Relaxed structures: Zn0.4375Cd0.5625Te/MgSe0.25Te0.75 on Zn0.5Cd0.5Te(001)

Each layer is strained to the substrate's lattice, and an alloy is one quasirandom cell.

A superlattice of the two layers (Cd14Mg24Se6Te42Zn10), relaxed in r2SCAN:
96
Lattice="8.9194 0 0 0 8.9194 0 0 0 38.086" pbc="T T T"
Cd 4.441 0.006 0.742
Zn 0.043 0.093 0.665
Zn 0.053 4.362 0.655
Cd 4.404 4.449 0.751
Te 6.823 0.016 2.208
Te 6.822 4.445 2.206
Te 2.117 0.105 2.312
Te 2.091 4.356 2.351
Zn 2.172 2.21 3.905
Cd 6.747 2.225 3.936
Cd 2.155 6.71 3.916
Cd 6.783 6.696 3.898
Te 4.344 2.229 5.414
Te 4.472 6.687 5.513
Te 0.12 2.13 5.573
Te 0.003 6.804 5.713
Cd 4.42 0.033 7.191
Zn 0.05 0.055 7.221
Cd 0.037 4.422 7.19
Cd 4.403 4.423 7.183
Te 6.799 0.125 8.731
Te 6.69 4.363 8.826
Te 2.128 0.007 8.861
Te 2.211 4.469 8.951
Zn 6.751 2.22 10.348
Zn 2.176 2.22 10.363
Zn 2.171 6.717 10.375
Cd 6.766 6.731 10.354
Te 4.467 2.206 11.709
Te 4.362 6.71 11.825
Te 0.001 2.231 11.922
Te 0.114 6.69 12.045
Cd 4.437 4.414 13.44
Zn 0.047 0.042 13.46
Cd 4.419 0.043 13.483
Zn 0.034 4.415 13.476
Te 6.784 4.462 14.999
Te 6.795 8.917 14.97
Te 2.125 0.111 15.096
Te 2.142 4.342 15.082
Zn 2.176 2.231 16.676
Cd 6.709 2.209 16.695
Cd 2.206 6.68 16.655
Cd 6.711 6.711 16.702
Te 4.331 2.199 18.23
Te 0.103 2.202 18.309
Te 0.018 6.715 18.409
Te 4.439 6.723 18.372
Mg 0.017 4.435 19.93
Mg 4.425 4.415 19.9
Mg 0.132 0.022 20.037
Mg 4.309 0.049 20.017
Te 6.686 0.042 21.501
Te 6.681 4.414 21.523
Se 2.215 0.029 21.573
Te 2.222 4.434 21.581
Mg 2.219 6.806 23.04
Mg 2.114 2.118 23.129
Mg 6.685 6.695 23.096
Mg 6.801 2.218 23.211
Se 0.018 2.21 24.674
Te 4.436 2.212 24.661
Te 0.008 6.701 24.719
Te 4.437 6.7 24.711
Mg 8.912 0.133 26.226
Mg 0.006 4.319 26.205
Mg 4.458 0.024 26.331
Mg 4.451 4.429 26.311
Te 2.199 0.07 27.908
Te 6.711 0.067 27.915
Te 2.202 4.386 27.908
Te 6.713 4.381 27.917
Mg 2.227 6.689 29.427
Mg 6.687 6.695 29.45
Mg 2.239 2.227 29.654
Mg 6.678 2.208 29.68
Se 0.014 2.198 31.017
Se 4.442 2.201 31.064
Te 0.011 6.715 31.054
Te 4.444 6.717 31.094
Mg 0.002 4.33 32.461
Mg 4.455 4.323 32.543
Mg 0.105 0.128 32.568
Mg 4.355 0.14 32.65
Se 2.187 0.076 34.107
Te 6.734 0.063 34.13
Te 2.187 4.393 34.128
Te 6.731 4.395 34.133
Mg 2.174 6.813 35.516
Mg 2.06 2.115 35.723
Mg 6.756 6.69 35.683
Mg 6.875 2.226 35.855
Te 4.432 2.224 37.139
Te 4.413 6.693 37.139
Te 0.068 6.7 37.349
Se 0.049 2.213 37.371
